Relaxed structures from a DFT study of an adlayer of NH3 on Mo(111)

They can include metastable forms and reference structures, such as a clean host or a free molecule. Learned potentials proposed many of the starting structures, and made any amorphous part.

A slab (H3Mo84N), relaxed in rev-vdW-DF2 with the first 42 atoms held:
88
Lattice="11.7814 0 0 -5.8907 10.203 0 0 0 27.5" pbc="T T F"
Mo 9.257 0.486 6
Mo 1.683 1.943 6
Mo 5.891 3.401 6
Mo -1.683 4.859 6
Mo 2.525 6.316 6
Mo 6.732 7.774 6
Mo -0.841 9.231 6
Mo 6.732 0.972 6.909
Mo -0.841 2.429 6.909
Mo 3.366 3.887 6.909
Mo 7.574 5.344 6.909
Mo 0 6.802 6.909
Mo 4.208 8.26 6.909
Mo -3.366 9.717 6.909
Mo 0 0 7.818
Mo 4.208 1.458 7.818
Mo 8.415 2.915 7.818
Mo 0.842 4.373 7.818
Mo 5.049 5.83 7.818
Mo -2.525 7.288 7.818
Mo 1.683 8.745 7.818
Mo 9.257 0.486 8.727
Mo 1.683 1.943 8.727
Mo 5.891 3.401 8.727
Mo -1.683 4.859 8.727
Mo 2.525 6.316 8.727
Mo 6.732 7.774 8.727
Mo -0.841 9.231 8.727
Mo 6.732 0.972 9.636
Mo -0.841 2.429 9.636
Mo 3.366 3.887 9.636
Mo 7.574 5.344 9.636
Mo 0 6.802 9.636
Mo 4.208 8.26 9.636
Mo -3.366 9.717 9.636
Mo 0 0 10.545
Mo 4.208 1.458 10.545
Mo 8.415 2.915 10.545
Mo 0.842 4.373 10.545
Mo 5.049 5.83 10.545
Mo -2.525 7.288 10.545
Mo 1.683 8.745 10.545
Mo 9.251 0.488 11.462
Mo 1.688 1.948 11.462
Mo 5.891 3.402 11.466
Mo -1.683 4.859 11.467
Mo 2.526 6.318 11.466
Mo 6.735 7.769 11.463
Mo -0.841 9.232 11.466
Mo 6.73 0.969 12.402
Mo -0.843 2.424 12.394
Mo 3.364 3.883 12.402
Mo 7.571 5.34 12.405
Mo -0.001 6.797 12.403
Mo 4.209 8.258 12.399
Mo -3.372 9.713 12.398
Mo 11.775 0.002 13.233
Mo 4.202 1.455 13.288
Mo 8.414 2.915 13.29
Mo 0.831 4.369 13.288
Mo 5.042 5.833 13.288
Mo -2.53 7.29 13.287
Mo 1.682 8.746 13.287
Mo 9.268 0.486 14.293
Mo 1.664 1.931 14.29
Mo 5.884 3.401 14.303
Mo -1.696 4.863 14.307
Mo 2.514 6.313 14.301
Mo 6.72 7.785 14.293
Mo -0.846 9.231 14.303
Mo 6.735 0.969 15.021
Mo -0.84 2.405 15.028
Mo 3.353 3.875 15.019
Mo 7.562 5.352 15.029
Mo -0.003 6.798 15.023
Mo 4.212 8.271 15.027
Mo -3.389 9.72 15.025
Mo 4.197 1.449 15.735
Mo 8.405 2.913 15.739
Mo 0.829 4.366 15.738
Mo 5.03 5.825 15.734
Mo -2.528 7.292 15.735
Mo 1.682 8.741 15.735
Mo 11.762 0.021 15.806
H 6.455 8.569 17.915
N 6.12 9.538 17.98
H 5.243 9.541 18.511
H -4.962 10.085 18.491

A slab (H3Mo84N), relaxed in rev-vdW-DF2 with the first 42 atoms held:
88
Lattice="11.7814 0 0 -5.8907 10.203 0 0 0 27.5" pbc="T T F"
Mo 9.257 0.486 6
Mo 1.683 1.943 6
Mo 5.891 3.401 6
Mo -1.683 4.859 6
Mo 2.525 6.316 6
Mo 6.732 7.774 6
Mo -0.841 9.231 6
Mo 6.732 0.972 6.909
Mo -0.841 2.429 6.909
Mo 3.366 3.887 6.909
Mo 7.574 5.344 6.909
Mo 0 6.802 6.909
Mo 4.208 8.26 6.909
Mo -3.366 9.717 6.909
Mo 0 0 7.818
Mo 4.208 1.458 7.818
Mo 8.415 2.915 7.818
Mo 0.842 4.373 7.818
Mo 5.049 5.83 7.818
Mo -2.525 7.288 7.818
Mo 1.683 8.745 7.818
Mo 9.257 0.486 8.727
Mo 1.683 1.943 8.727
Mo 5.891 3.401 8.727
Mo -1.683 4.859 8.727
Mo 2.525 6.316 8.727
Mo 6.732 7.774 8.727
Mo -0.841 9.231 8.727
Mo 6.732 0.972 9.636
Mo -0.841 2.429 9.636
Mo 3.366 3.887 9.636
Mo 7.574 5.344 9.636
Mo 0 6.802 9.636
Mo 4.208 8.26 9.636
Mo -3.366 9.717 9.636
Mo 0 0 10.545
Mo 4.208 1.458 10.545
Mo 8.415 2.915 10.545
Mo 0.842 4.373 10.545
Mo 5.049 5.83 10.545
Mo -2.525 7.288 10.545
Mo 1.683 8.745 10.545
Mo 9.26 0.481 11.463
Mo 1.683 1.945 11.467
Mo 5.886 3.402 11.462
Mo -1.678 4.863 11.462
Mo 2.525 6.316 11.466
Mo 6.732 7.775 11.467
Mo -0.841 9.233 11.466
Mo 6.734 0.97 12.399
Mo -0.844 2.425 12.395
Mo 3.365 3.883 12.404
Mo 7.574 5.336 12.398
Mo 0 6.798 12.403
Mo 4.206 8.254 12.403
Mo -3.367 9.711 12.403
Mo 8.414 2.914 13.233
Mo 11.777 0.004 13.288
Mo 4.207 1.456 13.288
Mo 0.837 4.368 13.289
Mo 5.049 5.828 13.289
Mo -2.531 7.283 13.287
Mo 1.677 8.748 13.288
Mo 9.248 0.5 14.295
Mo 1.684 1.943 14.307
Mo 5.898 3.397 14.291
Mo -1.695 4.84 14.291
Mo 2.52 6.312 14.304
Mo 6.725 7.773 14.303
Mo -0.85 9.226 14.302
Mo 6.739 0.98 15.027
Mo -0.868 2.431 15.029
Mo 3.373 3.883 15.029
Mo 7.577 5.323 15.025
Mo -0.012 6.793 15.02
Mo 4.197 8.267 15.02
Mo -3.373 9.711 15.023
Mo 11.774 -0.001 15.737
Mo 4.202 1.445 15.735
Mo 0.835 4.367 15.738
Mo 5.044 5.833 15.734
Mo -2.539 7.276 15.735
Mo 1.67 8.744 15.735
Mo 8.434 2.909 15.806
H 6.699 3.188 17.916
N 7.706 2.994 17.979
H 7.832 2.107 18.477
H 8.146 3.744 18.522

A slab (H12Mo84N4), relaxed in rev-vdW-DF2 with the first 42 atoms held:
100
Lattice="11.7814 0 0 -5.8907 10.203 0 0 0 27.5" pbc="T T F"
Mo 9.257 0.486 6
Mo 1.683 1.943 6
Mo 5.891 3.401 6
Mo -1.683 4.859 6
Mo 2.525 6.316 6
Mo 6.732 7.774 6
Mo -0.841 9.231 6
Mo 6.732 0.972 6.909
Mo -0.841 2.429 6.909
Mo 3.366 3.887 6.909
Mo 7.574 5.344 6.909
Mo 0 6.802 6.909
Mo 4.208 8.26 6.909
Mo -3.366 9.717 6.909
Mo 0 0 7.818
Mo 4.208 1.458 7.818
Mo 8.415 2.915 7.818
Mo 0.842 4.373 7.818
Mo 5.049 5.83 7.818
Mo -2.525 7.288 7.818
Mo 1.683 8.745 7.818
Mo 9.257 0.486 8.727
Mo 1.683 1.943 8.727
Mo 5.891 3.401 8.727
Mo -1.683 4.859 8.727
Mo 2.525 6.316 8.727
Mo 6.732 7.774 8.727
Mo -0.841 9.231 8.727
Mo 6.732 0.972 9.636
Mo -0.841 2.429 9.636
Mo 3.366 3.887 9.636
Mo 7.574 5.344 9.636
Mo 0 6.802 9.636
Mo 4.208 8.26 9.636
Mo -3.366 9.717 9.636
Mo 0 0 10.545
Mo 4.208 1.458 10.545
Mo 8.415 2.915 10.545
Mo 0.842 4.373 10.545
Mo 5.049 5.83 10.545
Mo -2.525 7.288 10.545
Mo 1.683 8.745 10.545
Mo 9.259 0.488 11.458
Mo 1.683 1.948 11.462
Mo 5.89 3.403 11.463
Mo -1.681 4.861 11.465
Mo 2.525 6.314 11.465
Mo 6.734 7.771 11.466
Mo -0.843 9.23 11.464
Mo 6.734 0.97 12.384
Mo -0.842 2.424 12.388
Mo 3.366 3.879 12.399
Mo 7.573 5.336 12.4
Mo 0.001 6.798 12.396
Mo 4.206 8.258 12.389
Mo -3.366 9.718 12.393
Mo 1.684 8.757 13.25
Mo 0.001 0.003 13.253
Mo 4.214 1.453 13.257
Mo 8.412 2.907 13.25
Mo 0.832 4.367 13.287
Mo 5.043 5.829 13.285
Mo -2.528 7.29 13.285
Mo 9.271 0.495 14.274
Mo 1.686 1.933 14.277
Mo 5.887 3.387 14.282
Mo -1.711 4.836 14.288
Mo 2.506 6.325 14.277
Mo 6.722 7.784 14.278
Mo -0.822 9.243 14.283
Mo 6.744 0.965 15.039
Mo -0.849 2.407 15.039
Mo 3.362 3.878 15.026
Mo 7.558 5.337 15.025
Mo -0.011 6.805 15.009
Mo 4.186 8.274 15.018
Mo -3.362 9.721 15.024
Mo 0.819 4.378 15.727
Mo 5.024 5.83 15.724
Mo -2.526 7.282 15.725
Mo 11.771 0.009 15.795
Mo 4.219 1.422 15.797
Mo 8.432 2.879 15.798
Mo 1.704 8.781 15.793
H 2.269 1.907 17.62
H 6.493 8.274 17.597
H 6.647 3.562 17.732
H 2.097 6.899 17.738
N 3.266 1.808 17.868
N 7.632 3.32 17.91
N 1.611 7.796 17.883
N 6.118 9.198 17.866
H 0.638 7.587 18.135
H 3.57 2.695 18.283
H 8.09 4.135 18.331
H 5.217 9.05 18.332
H -5.011 9.634 18.527
H 3.376 1.05 18.552
H 7.674 2.525 18.556
H 2.06 8.302 18.653

A slab (H12Mo84N4), relaxed in rev-vdW-DF2 with the first 42 atoms held:
100
Lattice="11.7814 0 0 -5.8907 10.203 0 0 0 27.5" pbc="T T F"
Mo 9.257 0.486 6
Mo 1.683 1.943 6
Mo 5.891 3.401 6
Mo -1.683 4.859 6
Mo 2.525 6.316 6
Mo 6.732 7.774 6
Mo -0.841 9.231 6
Mo 6.732 0.972 6.909
Mo -0.841 2.429 6.909
Mo 3.366 3.887 6.909
Mo 7.574 5.344 6.909
Mo 0 6.802 6.909
Mo 4.208 8.26 6.909
Mo -3.366 9.717 6.909
Mo 0 0 7.818
Mo 4.208 1.458 7.818
Mo 8.415 2.915 7.818
Mo 0.842 4.373 7.818
Mo 5.049 5.83 7.818
Mo -2.525 7.288 7.818
Mo 1.683 8.745 7.818
Mo 9.257 0.486 8.727
Mo 1.683 1.943 8.727
Mo 5.891 3.401 8.727
Mo -1.683 4.859 8.727
Mo 2.525 6.316 8.727
Mo 6.732 7.774 8.727
Mo -0.841 9.231 8.727
Mo 6.732 0.972 9.636
Mo -0.841 2.429 9.636
Mo 3.366 3.887 9.636
Mo 7.574 5.344 9.636
Mo 0 6.802 9.636
Mo 4.208 8.26 9.636
Mo -3.366 9.717 9.636
Mo 0 0 10.545
Mo 4.208 1.458 10.545
Mo 8.415 2.915 10.545
Mo 0.842 4.373 10.545
Mo 5.049 5.83 10.545
Mo -2.525 7.288 10.545
Mo 1.683 8.745 10.545
Mo 9.253 0.486 11.464
Mo 1.686 1.944 11.458
Mo 5.895 3.401 11.463
Mo -1.686 4.859 11.464
Mo 2.523 6.319 11.462
Mo 6.736 7.774 11.463
Mo -0.84 9.23 11.465
Mo 6.728 0.968 12.399
Mo -0.837 2.425 12.39
Mo 3.369 3.884 12.385
Mo 7.568 5.34 12.398
Mo -0.002 6.794 12.396
Mo 4.21 8.256 12.391
Mo -3.366 9.716 12.39
Mo 11.778 0.001 13.251
Mo 4.204 1.463 13.256
Mo 8.417 2.912 13.288
Mo 0.845 4.368 13.252
Mo 5.037 5.828 13.251
Mo -2.532 7.292 13.286
Mo 1.682 8.744 13.286
Mo 9.261 0.485 14.283
Mo 1.691 1.942 14.272
Mo 5.876 3.4 14.28
Mo -1.672 4.859 14.279
Mo 2.515 6.301 14.276
Mo 6.706 7.774 14.282
Mo -0.846 9.249 14.282
Mo 6.723 0.976 15.036
Mo -0.816 2.421 15.025
Mo 3.353 3.879 15.037
Mo 7.559 5.342 15.018
Mo -0.005 6.798 15.02
Mo 4.204 8.239 15.023
Mo -3.389 9.725 15.022
Mo 8.419 2.915 15.726
Mo -2.543 7.285 15.723
Mo 1.675 8.728 15.729
Mo 0.022 0.011 15.792
Mo 4.187 1.472 15.798
Mo 0.855 4.336 15.797
Mo 5.009 5.854 15.793
H 9.834 0.294 17.649
H -1.092 9.724 17.58
H 5.822 4.066 17.654
H -1.054 4.825 17.68
N 4.522 0.477 17.858
N -0.044 4.773 17.878
N 5.485 5.012 17.889
N 4.903 10.191 17.872
H 0.256 5.69 18.226
H 4.848 9.245 18.265
H 3.684 0.413 18.445
H 5.294 0.885 18.396
H 6.246 5.512 18.362
H 4.677 4.933 18.515
H 11.19 0.627 18.569
H 0.118 4.062 18.599

A slab (H12Mo84N4), relaxed in rev-vdW-DF2 with the first 42 atoms held:
100
Lattice="11.7814 0 0 -5.8907 10.203 0 0 0 27.5" pbc="T T F"
Mo 9.257 0.486 6
Mo 1.683 1.943 6
Mo 5.891 3.401 6
Mo -1.683 4.859 6
Mo 2.525 6.316 6
Mo 6.732 7.774 6
Mo -0.841 9.231 6
Mo 6.732 0.972 6.909
Mo -0.841 2.429 6.909
Mo 3.366 3.887 6.909
Mo 7.574 5.344 6.909
Mo 0 6.802 6.909
Mo 4.208 8.26 6.909
Mo -3.366 9.717 6.909
Mo 0 0 7.818
Mo 4.208 1.458 7.818
Mo 8.415 2.915 7.818
Mo 0.842 4.373 7.818
Mo 5.049 5.83 7.818
Mo -2.525 7.288 7.818
Mo 1.683 8.745 7.818
Mo 9.257 0.486 8.727
Mo 1.683 1.943 8.727
Mo 5.891 3.401 8.727
Mo -1.683 4.859 8.727
Mo 2.525 6.316 8.727
Mo 6.732 7.774 8.727
Mo -0.841 9.231 8.727
Mo 6.732 0.972 9.636
Mo -0.841 2.429 9.636
Mo 3.366 3.887 9.636
Mo 7.574 5.344 9.636
Mo 0 6.802 9.636
Mo 4.208 8.26 9.636
Mo -3.366 9.717 9.636
Mo 0 0 10.545
Mo 4.208 1.458 10.545
Mo 8.415 2.915 10.545
Mo 0.842 4.373 10.545
Mo 5.049 5.83 10.545
Mo -2.525 7.288 10.545
Mo 1.683 8.745 10.545
Mo 9.253 0.487 11.465
Mo 1.685 1.946 11.457
Mo 5.895 3.401 11.463
Mo -1.688 4.859 11.464
Mo 2.524 6.32 11.462
Mo 6.736 7.773 11.463
Mo -0.84 9.228 11.465
Mo 6.727 0.969 12.399
Mo -0.84 2.428 12.387
Mo 3.368 3.885 12.384
Mo 7.568 5.341 12.4
Mo -0.003 6.795 12.397
Mo 4.211 8.256 12.392
Mo -3.369 9.717 12.39
Mo 11.776 0.004 13.247
Mo 4.201 1.464 13.254
Mo 8.416 2.914 13.29
Mo 0.841 4.373 13.251
Mo 5.038 5.827 13.254
Mo -2.532 7.291 13.287
Mo 1.684 8.746 13.287
Mo 9.268 0.489 14.289
Mo 1.68 1.955 14.267
Mo 5.876 3.401 14.28
Mo -1.679 4.865 14.283
Mo 2.515 6.302 14.276
Mo 6.703 7.769 14.279
Mo -0.851 9.247 14.281
Mo 6.722 0.975 15.026
Mo -0.819 2.42 15.025
Mo 3.35 3.876 15.032
Mo 7.558 5.342 15.031
Mo 0 6.799 15.024
Mo 4.205 8.24 15.021
Mo -3.392 9.732 15.02
Mo 8.413 2.903 15.73
Mo -2.542 7.293 15.725
Mo 1.686 8.739 15.729
Mo 0.01 0.043 15.789
Mo 4.169 1.466 15.795
Mo 0.854 4.355 15.799
Mo 5.01 5.847 15.794
H 5.739 3.976 17.59
H -1.104 4.802 17.633
H -1.068 9.744 17.59
H 6.373 8.44 17.762
N 4.628 0.519 17.858
N -0.112 4.652 17.872
N 5.396 4.907 17.874
N 5.861 9.322 17.906
H 4.899 9.095 18.183
H 5.478 0.898 18.291
H 4.553 4.789 18.447
H 6.132 5.362 18.423
H 0.23 5.489 18.356
H 3.862 0.526 18.539
H -0.046 3.84 18.494
H -5.463 9.86 18.65

A slab (H12Mo84N4), relaxed in rev-vdW-DF2 with the first 42 atoms held:
100
Lattice="11.7814 0 0 -5.8907 10.203 0 0 0 27.5" pbc="T T F"
Mo 9.257 0.486 6
Mo 1.683 1.943 6
Mo 5.891 3.401 6
Mo -1.683 4.859 6
Mo 2.525 6.316 6
Mo 6.732 7.774 6
Mo -0.841 9.231 6
Mo 6.732 0.972 6.909
Mo -0.841 2.429 6.909
Mo 3.366 3.887 6.909
Mo 7.574 5.344 6.909
Mo 0 6.802 6.909
Mo 4.208 8.26 6.909
Mo -3.366 9.717 6.909
Mo 0 0 7.818
Mo 4.208 1.458 7.818
Mo 8.415 2.915 7.818
Mo 0.842 4.373 7.818
Mo 5.049 5.83 7.818
Mo -2.525 7.288 7.818
Mo 1.683 8.745 7.818
Mo 9.257 0.486 8.727
Mo 1.683 1.943 8.727
Mo 5.891 3.401 8.727
Mo -1.683 4.859 8.727
Mo 2.525 6.316 8.727
Mo 6.732 7.774 8.727
Mo -0.841 9.231 8.727
Mo 6.732 0.972 9.636
Mo -0.841 2.429 9.636
Mo 3.366 3.887 9.636
Mo 7.574 5.344 9.636
Mo 0 6.802 9.636
Mo 4.208 8.26 9.636
Mo -3.366 9.717 9.636
Mo 0 0 10.545
Mo 4.208 1.458 10.545
Mo 8.415 2.915 10.545
Mo 0.842 4.373 10.545
Mo 5.049 5.83 10.545
Mo -2.525 7.288 10.545
Mo 1.683 8.745 10.545
Mo 9.254 0.488 11.465
Mo 1.682 1.942 11.458
Mo 5.894 3.404 11.464
Mo -1.687 4.857 11.463
Mo 2.527 6.319 11.465
Mo 6.732 7.772 11.463
Mo -0.839 9.229 11.464
Mo 6.726 0.969 12.394
Mo -0.841 2.427 12.39
Mo 3.362 3.878 12.389
Mo 7.573 5.344 12.402
Mo -0.009 6.797 12.391
Mo 4.208 8.258 12.397
Mo -3.373 9.714 12.387
Mo 0.832 4.375 13.247
Mo 0.001 0.003 13.252
Mo 4.194 1.453 13.251
Mo 8.415 2.917 13.288
Mo 5.041 5.829 13.286
Mo -2.533 7.297 13.258
Mo 1.672 8.743 13.285
Mo 9.271 0.482 14.282
Mo 1.665 1.946 14.269
Mo 5.879 3.387 14.277
Mo -1.69 4.88 14.282
Mo 2.497 6.302 14.281
Mo 6.733 7.78 14.285
Mo -0.882 9.244 14.286
Mo 6.726 0.958 15.008
Mo -0.833 2.431 15.032
Mo 3.349 3.861 15.016
Mo 7.566 5.347 15.038
Mo -0.016 6.797 15.024
Mo 4.204 8.252 15.012
Mo -3.384 9.733 15.049
Mo 8.41 2.895 15.727
Mo 5.02 5.812 15.723
Mo 1.673 8.743 15.725
Mo 11.762 0.026 15.797
Mo 4.172 1.447 15.798
Mo 0.832 4.405 15.79
Mo -2.539 7.322 15.8
H 1.532 2.561 17.621
H -1.958 5.392 17.59
H 5.578 2.847 17.667
H 6.177 8.29 17.665
N 5.05 1.984 17.871
N 1.133 3.476 17.887
N -2.257 6.339 17.871
N 5.883 9.252 17.89
H 5.727 1.268 18.161
H 4.949 9.209 18.313
H 0.265 3.313 18.408
H -3.111 6.251 18.431
H -1.513 6.769 18.431
H 1.806 3.982 18.472
H 4.4 2.166 18.644
H -5.233 9.655 18.558

A slab (H21Mo84N7), relaxed in rev-vdW-DF2 with the first 42 atoms held:
112
Lattice="11.7814 0 0 -5.8907 10.203 0 0 0 27.5" pbc="T T F"
Mo 9.257 0.486 6
Mo 1.683 1.943 6
Mo 5.891 3.401 6
Mo -1.683 4.859 6
Mo 2.525 6.316 6
Mo 6.732 7.774 6
Mo -0.841 9.231 6
Mo 6.732 0.972 6.909
Mo -0.841 2.429 6.909
Mo 3.366 3.887 6.909
Mo 7.574 5.344 6.909
Mo 0 6.802 6.909
Mo 4.208 8.26 6.909
Mo -3.366 9.717 6.909
Mo 0 0 7.818
Mo 4.208 1.458 7.818
Mo 8.415 2.915 7.818
Mo 0.842 4.373 7.818
Mo 5.049 5.83 7.818
Mo -2.525 7.288 7.818
Mo 1.683 8.745 7.818
Mo 9.257 0.486 8.727
Mo 1.683 1.943 8.727
Mo 5.891 3.401 8.727
Mo -1.683 4.859 8.727
Mo 2.525 6.316 8.727
Mo 6.732 7.774 8.727
Mo -0.841 9.231 8.727
Mo 6.732 0.972 9.636
Mo -0.841 2.429 9.636
Mo 3.366 3.887 9.636
Mo 7.574 5.344 9.636
Mo 0 6.802 9.636
Mo 4.208 8.26 9.636
Mo -3.366 9.717 9.636
Mo 0 0 10.545
Mo 4.208 1.458 10.545
Mo 8.415 2.915 10.545
Mo 0.842 4.373 10.545
Mo 5.049 5.83 10.545
Mo -2.525 7.288 10.545
Mo 1.683 8.745 10.545
Mo 9.257 0.486 11.463
Mo 1.683 1.944 11.463
Mo 5.891 3.401 11.463
Mo -1.683 4.859 11.463
Mo 2.525 6.316 11.463
Mo 6.732 7.774 11.463
Mo -0.841 9.231 11.463
Mo 6.728 0.971 12.387
Mo -0.845 2.429 12.387
Mo 3.362 3.887 12.387
Mo 7.57 5.344 12.387
Mo -0.004 6.802 12.387
Mo 4.204 8.259 12.387
Mo -3.37 9.717 12.387
Mo 11.775 0.004 13.258
Mo 4.201 1.462 13.258
Mo 8.409 2.919 13.258
Mo 0.835 4.377 13.258
Mo 5.043 5.834 13.258
Mo -2.531 7.292 13.258
Mo 1.676 8.749 13.258
Mo 9.242 0.496 14.257
Mo 1.668 1.954 14.257
Mo 5.876 3.411 14.257
Mo -1.698 4.869 14.257
Mo 2.509 6.326 14.257
Mo 6.718 7.784 14.257
Mo -0.857 9.242 14.257
Mo 6.724 0.965 15.025
Mo -0.85 2.422 15.025
Mo 3.358 3.88 15.025
Mo 7.565 5.338 15.025
Mo -0.008 6.795 15.025
Mo 4.199 8.252 15.025
Mo -3.374 9.71 15.025
Mo 11.758 0.025 15.788
Mo 4.184 1.482 15.788
Mo 8.392 2.94 15.788
Mo 0.818 4.397 15.788
Mo 5.026 5.855 15.788
Mo -2.548 7.313 15.788
Mo 1.659 8.77 15.788
H 9.076 1.002 17.514
H 1.504 2.461 17.515
H 5.706 3.918 17.517
H -1.872 5.374 17.516
H 2.337 6.832 17.517
H 6.544 8.288 17.515
H -1.021 9.748 17.514
N 4.51 0.453 17.857
N 8.716 1.911 17.857
N 1.141 3.368 17.858
N 5.349 4.827 17.858
N -2.227 6.284 17.858
N 1.983 7.742 17.858
N 6.191 9.199 17.858
H 3.656 0.279 18.4
H 7.862 1.737 18.4
H 0.286 3.192 18.398
H 4.495 4.657 18.401
H -3.081 6.114 18.402
H 1.13 7.574 18.403
H 5.338 9.031 18.403
H 5.22 0.877 18.464
H 9.427 2.335 18.464
H 1.849 3.794 18.467
H 6.06 5.252 18.464
H -1.514 6.705 18.464
H 2.697 8.164 18.463
H -4.875 9.62 18.462

A slab (H21Mo84N7), relaxed in rev-vdW-DF2 with the first 42 atoms held:
112
Lattice="11.7814 0 0 -5.8907 10.203 0 0 0 27.5" pbc="T T F"
Mo 9.257 0.486 6
Mo 1.683 1.943 6
Mo 5.891 3.401 6
Mo -1.683 4.859 6
Mo 2.525 6.316 6
Mo 6.732 7.774 6
Mo -0.841 9.231 6
Mo 6.732 0.972 6.909
Mo -0.841 2.429 6.909
Mo 3.366 3.887 6.909
Mo 7.574 5.344 6.909
Mo 0 6.802 6.909
Mo 4.208 8.26 6.909
Mo -3.366 9.717 6.909
Mo 0 0 7.818
Mo 4.208 1.458 7.818
Mo 8.415 2.915 7.818
Mo 0.842 4.373 7.818
Mo 5.049 5.83 7.818
Mo -2.525 7.288 7.818
Mo 1.683 8.745 7.818
Mo 9.257 0.486 8.727
Mo 1.683 1.943 8.727
Mo 5.891 3.401 8.727
Mo -1.683 4.859 8.727
Mo 2.525 6.316 8.727
Mo 6.732 7.774 8.727
Mo -0.841 9.231 8.727
Mo 6.732 0.972 9.636
Mo -0.841 2.429 9.636
Mo 3.366 3.887 9.636
Mo 7.574 5.344 9.636
Mo 0 6.802 9.636
Mo 4.208 8.26 9.636
Mo -3.366 9.717 9.636
Mo 0 0 10.545
Mo 4.208 1.458 10.545
Mo 8.415 2.915 10.545
Mo 0.842 4.373 10.545
Mo 5.049 5.83 10.545
Mo -2.525 7.288 10.545
Mo 1.683 8.745 10.545
Mo 9.257 0.487 11.464
Mo 1.682 1.943 11.465
Mo 5.892 3.4 11.465
Mo -1.685 4.856 11.461
Mo 2.527 6.317 11.459
Mo 6.731 7.771 11.464
Mo -0.843 9.234 11.461
Mo 6.73 0.969 12.387
Mo -0.847 2.424 12.387
Mo 3.367 3.884 12.385
Mo 7.57 5.338 12.386
Mo -0.003 6.798 12.378
Mo 4.208 8.256 12.385
Mo -3.37 9.714 12.389
Mo 4.202 1.465 13.265
Mo 8.407 2.912 13.264
Mo 0.833 4.372 13.253
Mo 5.052 5.823 13.262
Mo -2.531 7.285 13.254
Mo 1.68 8.753 13.253
Mo 5.885 10.2 13.26
Mo 2.525 6.322 14.237
Mo -0.844 9.239 14.249
Mo 9.242 0.488 14.262
Mo 1.668 1.953 14.258
Mo 5.892 3.392 14.271
Mo -1.706 4.857 14.251
Mo 6.724 7.761 14.261
Mo 6.709 0.951 15.046
Mo -0.85 2.411 15.027
Mo 3.345 3.906 15.027
Mo 7.584 5.339 15.044
Mo 0 6.794 15.001
Mo 4.197 8.247 15.023
Mo -3.371 9.712 15.011
Mo 11.761 0.012 15.787
Mo 4.202 1.422 15.791
Mo 8.425 2.943 15.798
Mo 0.854 4.42 15.783
Mo 4.987 5.83 15.797
Mo -2.537 7.262 15.787
Mo 1.653 8.75 15.788
H 2.171 1.697 17.543
H 6.627 8.28 17.504
H 9.086 1.085 17.646
H 5.751 3.966 17.609
H -1.139 4.578 17.637
H 2.314 6.816 17.562
H -1.185 8.815 17.551
N 3.148 1.872 17.833
N 8.464 1.877 17.874
N -0.186 4.25 17.868
N 5.623 4.959 17.865
N 2.044 7.768 17.87
N -1.825 8.061 17.863
N 6.211 9.162 17.851
H 7.535 1.49 18.087
H 3.212 2.87 18.072
H -0.253 3.261 18.142
H 6.542 5.321 18.145
H 5.342 8.931 18.345
H -1.289 7.378 18.412
H 2.844 8.177 18.366
H 1.253 7.697 18.522
H -2.544 8.472 18.469
H -4.921 9.609 18.509
H 4.963 5.032 18.648
H 3.376 1.302 18.658
H 8.831 2.375 18.693
H 0.188 4.798 18.653

A slab (H21Mo84N7), relaxed in rev-vdW-DF2 with the first 42 atoms held:
112
Lattice="11.7814 0 0 -5.8907 10.203 0 0 0 27.5" pbc="T T F"
Mo 9.257 0.486 6
Mo 1.683 1.943 6
Mo 5.891 3.401 6
Mo -1.683 4.859 6
Mo 2.525 6.316 6
Mo 6.732 7.774 6
Mo -0.841 9.231 6
Mo 6.732 0.972 6.909
Mo -0.841 2.429 6.909
Mo 3.366 3.887 6.909
Mo 7.574 5.344 6.909
Mo 0 6.802 6.909
Mo 4.208 8.26 6.909
Mo -3.366 9.717 6.909
Mo 0 0 7.818
Mo 4.208 1.458 7.818
Mo 8.415 2.915 7.818
Mo 0.842 4.373 7.818
Mo 5.049 5.83 7.818
Mo -2.525 7.288 7.818
Mo 1.683 8.745 7.818
Mo 9.257 0.486 8.727
Mo 1.683 1.943 8.727
Mo 5.891 3.401 8.727
Mo -1.683 4.859 8.727
Mo 2.525 6.316 8.727
Mo 6.732 7.774 8.727
Mo -0.841 9.231 8.727
Mo 6.732 0.972 9.636
Mo -0.841 2.429 9.636
Mo 3.366 3.887 9.636
Mo 7.574 5.344 9.636
Mo 0 6.802 9.636
Mo 4.208 8.26 9.636
Mo -3.366 9.717 9.636
Mo 0 0 10.545
Mo 4.208 1.458 10.545
Mo 8.415 2.915 10.545
Mo 0.842 4.373 10.545
Mo 5.049 5.83 10.545
Mo -2.525 7.288 10.545
Mo 1.683 8.745 10.545
Mo 9.256 0.489 11.461
Mo 1.683 1.945 11.464
Mo 5.89 3.401 11.465
Mo -1.681 4.857 11.465
Mo 2.523 6.313 11.461
Mo 6.735 7.774 11.459
Mo -0.843 9.229 11.464
Mo 6.728 0.969 12.389
Mo -0.844 2.426 12.387
Mo 3.361 3.882 12.387
Mo 7.574 5.341 12.385
Mo -0.004 6.796 12.386
Mo 4.205 8.256 12.378
Mo -3.366 9.714 12.385
Mo -0.003 0.007 13.253
Mo 4.202 1.454 13.261
Mo 8.41 2.923 13.265
Mo 0.833 4.37 13.264
Mo 5.041 5.83 13.253
Mo -2.522 7.281 13.262
Mo 1.676 8.742 13.254
Mo 9.254 0.493 14.249
Mo 6.733 7.779 14.237
Mo 1.669 1.946 14.262
Mo 5.875 3.41 14.258
Mo -1.681 4.849 14.271
Mo 2.502 6.314 14.251
Mo -0.85 9.219 14.261
Mo 6.728 0.967 15.011
Mo -0.864 2.408 15.046
Mo 3.357 3.869 15.027
Mo 7.553 5.364 15.027
Mo 0.011 6.797 15.044
Mo 4.207 8.251 15.001
Mo -3.377 9.704 15.023
Mo 11.752 0.005 15.788
Mo 4.188 1.47 15.787
Mo 8.41 2.88 15.791
Mo 0.851 4.401 15.798
Mo 5.062 5.877 15.783
Mo -2.587 7.287 15.797
Mo 1.67 8.719 15.787
H 8.916 0.068 17.549
H 6.38 3.152 17.546
H -0.948 9.735 17.503
H 1.511 2.544 17.648
H -1.824 5.426 17.611
H 3.074 6.029 17.643
H 6.518 8.273 17.562
N 4.526 0.414 17.85
N 7.357 3.331 17.833
N 0.889 3.336 17.875
N 4.026 5.698 17.87
N -1.949 6.419 17.865
N 6.248 9.224 17.871
N 2.385 9.519 17.862
H -0.04 2.95 18.088
H 7.418 4.331 18.067
H 3.958 4.708 18.136
H -1.028 6.78 18.142
H 3.656 0.183 18.344
H 2.918 8.835 18.412
H -4.734 9.633 18.369
H 5.175 0.86 18.51
H 5.456 9.152 18.521
H 1.666 9.934 18.468
H -2.607 6.495 18.65
H 7.588 2.766 18.659
H 1.256 3.835 18.694
H 4.404 6.24 18.657
